Relaxed structures: C2/c BiVO4(110) on P-1 Te3SeO8(001)

2 cells of BiVO4(110) on 2 of Te3SeO8(001), with [1-12] along [010]; the film is strained by +1.4% and −5.0% in the plane and +2.6% along its normal. The learned potential PET-MAD placed the film on the substrate, for up to three pairs of terminations. DFT then relaxed up to 6 Å on each side of the interface, with the rest of the substrate held and the rest of the film rigid, and the same atoms of each slab alone.

The interface (16 Bi, 128 O, 8 Se, 24 Te and 16 V atoms), relaxed in r2SCAN+rVV10:
192
Lattice="2.3746 6.4616 0 -9.6398 0 0 0 0 56" pbc="T T F"
O -7.841 0.984 7.592
O -3.021 0.984 7.592
Se -6.609 2.131 7.862
Se -1.789 2.131 7.862
O -7.493 3.495 8.421
O -2.673 3.495 8.421
O -4.907 5.043 8.993
O -0.088 5.043 8.993
Te -6.501 6.082 8.95
Te -1.681 6.082 8.95
O -5.839 1.571 9.265
O -1.019 1.571 9.265
Te -3.919 3.761 10.24
Te 0.901 3.761 10.24
O -8.356 0.805 10.385
O -3.537 0.805 10.385
O -7.457 5.164 10.501
O -2.637 5.164 10.501
Te -6.816 1.002 11.594
Te -1.996 1.002 11.594
O -7.302 2.853 11.642
O -2.482 2.853 11.642
O -4.779 4.709 11.812
O 0.041 4.709 11.812
O -7.947 0.482 13.063
O -3.127 0.482 13.063
O -5.401 2.311 13.186
O -0.581 2.311 13.186
Te -5.907 4.142 13.265
Te -1.087 4.142 13.265
O -5.282 0.017 14.351
O -0.463 0.017 14.351
O -4.37 4.356 14.451
O 0.45 4.356 14.451
Te -8.82 1.391 14.62
Te -4 1.391 14.62
O -6.88 3.561 15.576
O -2.06 3.561 15.576
O -7.823 0.091 15.826
O -3.003 0.091 15.826
Te -3.852 5.529 15.876
Te 0.967 5.529 15.876
O -5.245 1.631 16.46
O -0.425 1.631 16.46
Se -6.143 3.005 17.011
Se -1.323 3.005 17.011
O -4.894 4.161 17.255
O -0.074 4.161 17.255
O -2.829 5.749 18.764
O 1.991 5.749 18.764
Se -8.774 0.443 19.008
Se -3.954 0.443 19.008
O -4.852 1.817 19.559
O -0.032 1.817 19.559
Te -3.87 4.381 20.143
Te 0.95 4.381 20.143
O -7.094 3.357 20.194
O -2.274 3.357 20.194
O -5.662 6.348 20.443
O -0.843 6.348 20.443
Te -6.097 2.057 21.4
Te -1.277 2.057 21.4
O -3.352 5.554 21.569
O 1.467 5.554 21.569
O -4.814 3.431 21.669
O 0.006 3.431 21.669
O -4.696 1.137 22.834
O 0.124 1.137 22.834
Te -6.635 5.767 22.755
Te -1.815 5.767 22.755
O -6.97 2.966 22.957
O -2.15 2.966 22.957
O -2.935 5.231 24.216
O 1.899 5.196 24.212
O -2.737 0.597 24.325
O -7.612 0.586 24.35
Te -8.094 2.429 24.415
Te -3.268 2.427 24.407
O -5.075 4.733 25.532
O -0.253 4.766 25.503
O -6.568 2.647 25.627
O -1.726 2.669 25.589
Te 1.034 6.141 25.75
Te -3.811 6.154 25.787
O -4.24 1.748 26.675
O 0.545 1.896 26.764
Te -6.039 3.838 27.048
Te -1.218 3.828 27.037
O -7.632 4.851 27.027
O -2.776 4.917 26.998
O -5.129 6.374 27.569
O -0.136 6.386 27.623
Se -3.429 1.29 28.089
Se -8.387 1.261 28.179
O -2.291 2.529 28.277
O -7.112 2.39 28.451
O -5.44 4.152 30.25
O -1.706 0.896 30.415
Bi -5.579 1.742 30.612
Bi 0.559 4.958 30.599
O -7.416 0.402 30.723
O -1.321 3.648 30.821
O -8.511 2.871 31.298
O -2.532 6.111 31.277
V -5.535 5.377 31.388
V -1.88 2.186 31.472
O -3.624 2.307 31.776
O -7.265 5.488 31.786
O -6.185 2.471 32.541
O -0.157 5.676 32.497
V -7.919 2.506 32.832
V -1.893 5.738 32.784
O -4.776 5.006 32.889
O -1.16 1.821 33.014
O -8.283 1.008 33.606
O -2.285 4.268 33.614
O -4.721 0.52 33.847
Bi -4.258 3.001 33.878
O 1.255 3.744 33.883
Bi 1.736 6.234 33.916
Bi -6.661 0.179 35.25
Bi -0.691 3.403 35.239
O -6.229 2.454 35.334
O -0.212 5.696 35.327
O -2.747 1.961 35.585
O -6.376 5.187 35.567
O -0.267 1.118 36.025
O -3.899 4.349 36.025
V -3.114 0.503 36.373
V -6.747 3.734 36.373
O -4.804 0.428 36.67
O 1.203 3.659 36.67
O -7.527 0.983 37.288
O -1.52 4.214 37.288
V -9.217 0.916 37.58
V -3.21 4.147 37.58
O -2.429 0.304 37.931
O -6.061 3.535 37.931
O -3.572 2.677 38.392
O -7.205 5.908 38.392
O -0.105 2.171 38.65
O -3.737 5.402 38.65
Bi -5.651 1.298 38.76
Bi 0.356 4.528 38.76
Bi -2.038 1.768 39.998
Bi -5.671 4.999 39.998
O -7.588 0.889 40.112
O -1.581 4.12 40.112
O -4.125 0.384 40.365
O -7.758 3.615 40.365
O -5.271 2.76 40.828
O 0.736 5.991 40.828
V -8.119 2.145 41.177
V -2.111 5.376 41.177
O -0.168 2.071 41.473
O -3.801 5.302 41.473
O -2.892 2.626 42.092
O -6.525 5.856 42.092
V -4.582 2.559 42.384
V 1.425 5.789 42.384
O -7.433 1.947 42.734
O -1.426 5.178 42.734
O -4.944 1.089 43.196
O 1.063 4.32 43.196
O -1.463 0.598 43.424
O -5.095 3.829 43.424
Bi -1 2.9 43.514
Bi -4.632 6.131 43.514
Bi -3.424 0.059 44.867
O -2.972 2.553 44.885
Bi -7.057 3.29 44.867
O -6.605 5.784 44.885
O 0.608 2.032 45.15
O -3.025 5.263 45.15
O -6.518 1.259 45.786
O -0.511 4.489 45.786
V -9.429 0.553 45.947
V -3.422 3.784 45.947
O -1.523 0.618 46.243
O -5.156 3.849 46.243
O -4.041 0.782 46.984
O -7.674 4.013 46.984
V -5.792 0.886 47.325
V 0.216 4.117 47.325
O -8.812 0.155 47.462
O -2.804 3.386 47.462
O -0.319 2.639 47.963
O -3.951 5.87 47.963
Bi -2.189 1.339 48.151
Bi -5.822 4.57 48.151
O -5.934 2.126 48.42
O 0.073 5.357 48.42

The strained slab of C2/c BiVO4(110) alone (16 Bi, 64 O and 16 V atoms), relaxed in r2SCAN+rVV10:
96
Lattice="2.3746 6.4616 0 -9.6398 0 0 0 0 32" pbc="T T F"
O -1.762 0.946 6.958
O -5.395 4.177 6.958
Bi -5.48 1.733 7.236
Bi 0.528 4.964 7.235
O -7.359 0.436 7.422
O -1.352 3.667 7.422
O -8.512 2.914 7.91
O -2.505 6.145 7.91
V -1.894 2.19 8.055
V -5.527 5.421 8.055
O -3.646 2.306 8.397
O -7.279 5.537 8.397
O -6.16 2.448 9.131
O -0.153 5.679 9.131
V -7.897 2.512 9.43
V -1.889 5.743 9.43
O -1.168 1.803 9.587
O -4.801 5.033 9.588
O -8.289 1.035 10.23
O -2.282 4.265 10.23
O -4.709 0.515 10.492
Bi -4.265 3.021 10.518
O 1.298 3.746 10.492
Bi 1.742 6.252 10.518
Bi -6.675 0.18 11.878
Bi -0.668 3.411 11.878
O -6.217 2.469 11.952
O -0.21 5.7 11.952
O -2.733 1.971 12.21
O -6.366 5.202 12.21
O -0.259 1.127 12.649
O -3.892 4.358 12.649
V -3.107 0.512 12.997
V -6.739 3.743 12.997
O -4.796 0.438 13.293
O 1.211 3.668 13.293
O -7.52 0.992 13.912
O -1.513 4.223 13.912
V -9.21 0.925 14.204
V -3.203 4.156 14.204
O -2.421 0.314 14.555
O -6.054 3.544 14.555
O -3.565 2.686 15.016
O -7.197 5.917 15.016
O -0.097 2.181 15.274
O -3.73 5.411 15.274
Bi -5.643 1.307 15.384
Bi 0.364 4.538 15.384
Bi -2.031 1.778 16.622
Bi -5.663 5.008 16.622
O -7.581 0.898 16.736
O -1.574 4.129 16.736
O -4.118 0.393 16.989
O -7.75 3.624 16.989
O -5.263 2.77 17.452
O 0.744 6 17.452
V -8.111 2.155 17.801
V -2.104 5.385 17.801
O -0.161 2.08 18.097
O -3.793 5.311 18.097
O -2.884 2.635 18.716
O -6.517 5.866 18.716
V -4.574 2.568 19.008
V 1.433 5.799 19.008
O -7.426 1.956 19.358
O -1.418 5.187 19.358
O -4.937 1.098 19.82
O 1.071 4.329 19.82
O -1.455 0.607 20.048
O -5.088 3.838 20.048
Bi -0.992 2.909 20.138
Bi -4.625 6.14 20.138
Bi -3.417 0.068 21.491
O -2.964 2.562 21.509
Bi -7.049 3.299 21.491
O -6.597 5.793 21.509
O 0.615 2.041 21.774
O -3.017 5.272 21.774
O -6.511 1.268 22.41
O -0.503 4.499 22.41
V -9.422 0.563 22.57
V -3.414 3.793 22.57
O -1.515 0.628 22.867
O -5.148 3.858 22.867
O -4.034 0.791 23.608
O -7.666 4.022 23.608
V -5.784 0.895 23.948
V 0.223 4.126 23.948
O -8.804 0.164 24.086
O -2.797 3.395 24.086
O -0.311 2.649 24.587
O -3.944 5.879 24.587
Bi -2.182 1.349 24.775
Bi -5.814 4.579 24.775
O -5.926 2.136 25.044
O 0.081 5.366 25.044
